Relaxed structures: Ti2PSe2

A second layer was laid on a sheet of Ti2PSe2, in different stackings. The atoms and the in-plane lattice relaxed, and the threefold axis kept the layers from sliding.

A sheet of Ti2PSe2, relaxed in r2SCAN+D3(BJ):
5
Lattice="3.5039 0 0 -1.7519 3.0345 0 0 0 19.0098" pbc="T T F"
Se 0 2.023 6.532
Ti 1.752 1.011 8.088
P 0 0 9.505
Ti 0 2.023 10.922
Se 1.752 1.011 12.478

A sheet of Ti2PSe2, relaxed in rVV10:
5
Lattice="3.5476 0 0 -1.7738 3.0723 0 0 0 19.0098" pbc="T T F"
Se 0 2.048 6.492
Ti 1.774 1.024 8.08
P 0 0 9.505
Ti 0 2.048 10.93
Se 1.774 1.024 12.518

A sheet of Ti2PSe2, two layers, parallel, Se over P, relaxed in r2SCAN+D3(BJ):
10
Lattice="3.5032 0 0 -1.7516 3.0339 0 0 0 28.0533" pbc="T T F"
Se 0 2.023 6.592
Ti 1.752 1.011 8.15
P 0 0 9.565
Ti 0 2.023 10.981
Se 1.752 1.011 12.531
Se 0 0 15.522
Ti 0 2.023 17.073
P 1.752 1.011 18.488
Ti 0 0 19.904
Se 0 2.023 21.462

A sheet of Ti2PSe2, two layers, parallel, Se over P, relaxed in rVV10:
10
Lattice="3.5497 0 0 -1.7748 3.0741 0 0 0 28.0533" pbc="T T F"
Se 0 2.049 6.51
Ti 1.775 1.025 8.099
P 0 0 9.523
Ti 0 2.049 10.947
Se 1.775 1.025 12.532
Se 0 0 15.521
Ti 0 2.049 17.106
P 1.775 1.025 18.531
Ti 0 0 19.954
Se 0 2.049 21.544

A sheet of Ti2PSe2, two layers, parallel, Se over Se, relaxed in r2SCAN+D3(BJ):
10
Lattice="3.5022 0 0 -1.7511 3.033 0 0 0 28.7533" pbc="T T F"
Se 0 2.022 6.666
Ti 1.751 1.011 8.224
P 0 0 9.64
Ti 0 2.022 11.056
Se 1.751 1.011 12.608
Se 1.751 1.011 16.145
Ti 0 0 17.697
P 0 2.022 19.113
Ti 1.751 1.011 20.529
Se 0 0 22.087

A sheet of Ti2PSe2, two layers, parallel, Se over Se, relaxed in rVV10:
10
Lattice="3.5478 0 0 -1.7739 3.0724 0 0 0 28.7533" pbc="T T F"
Se 0 2.048 6.612
Ti 1.774 1.024 8.202
P 0 0 9.627
Ti 0 2.048 11.052
Se 1.774 1.024 12.637
Se 1.774 1.024 16.116
Ti 0 0 17.702
P 0 2.048 19.127
Ti 1.774 1.024 20.551
Se 0 0 22.141

A sheet of Ti2PSe2, two layers, parallel, Se over Ti, relaxed in r2SCAN+D3(BJ):
10
Lattice="3.5018 0 0 -1.7509 3.0326 0 0 0 28.0533" pbc="T T F"
Se 0 2.022 6.517
Ti 1.751 1.011 8.075
P 0 0 9.491
Ti 0 2.022 10.907
Se 1.751 1.011 12.46
Se 0 2.022 15.593
Ti 1.751 1.011 17.146
P 0 0 18.562
Ti 0 2.022 19.978
Se 1.751 1.011 21.537

A sheet of Ti2PSe2, two layers, parallel, Se over Ti, relaxed in rVV10:
10
Lattice="3.5475 0 0 -1.7737 3.0722 0 0 0 28.0533" pbc="T T F"
Se 0 2.048 6.431
Ti 1.774 1.024 8.022
P 0 0 9.446
Ti 0 2.048 10.87
Se 1.774 1.024 12.459
Se 0 2.048 15.595
Ti 1.774 1.024 17.183
P 0 0 18.607
Ti 0 2.048 20.032
Se 1.774 1.024 21.622

A sheet of Ti2PSe2, two layers, turned 180°, Se over P, relaxed in r2SCAN+D3(BJ):
10
Lattice="3.5023 0 0 -1.7511 3.0331 0 0 0 28.0533" pbc="T T F"
Se 0 2.022 6.554
Ti 1.751 1.011 8.112
P 0 0 9.528
Ti 0 2.022 10.945
Se 1.751 1.011 12.496
Se 0 0 15.557
Ti 1.751 1.011 17.111
P 0 2.022 18.525
Ti 0 0 19.941
Se 1.751 1.011 21.499

A sheet of Ti2PSe2, two layers, turned 180°, Se over P, relaxed in rVV10:
10
Lattice="3.5483 0 0 -1.7742 3.0729 0 0 0 28.0533" pbc="T T F"
Se 0 2.049 6.471
Ti 1.774 1.024 8.061
P 0 0 9.485
Ti 0 2.049 10.91
Se 1.774 1.024 12.496
Se 0 0 15.557
Ti 1.774 1.024 17.146
P 0 2.049 18.568
Ti 0 0 19.992
Se 1.774 1.024 21.582
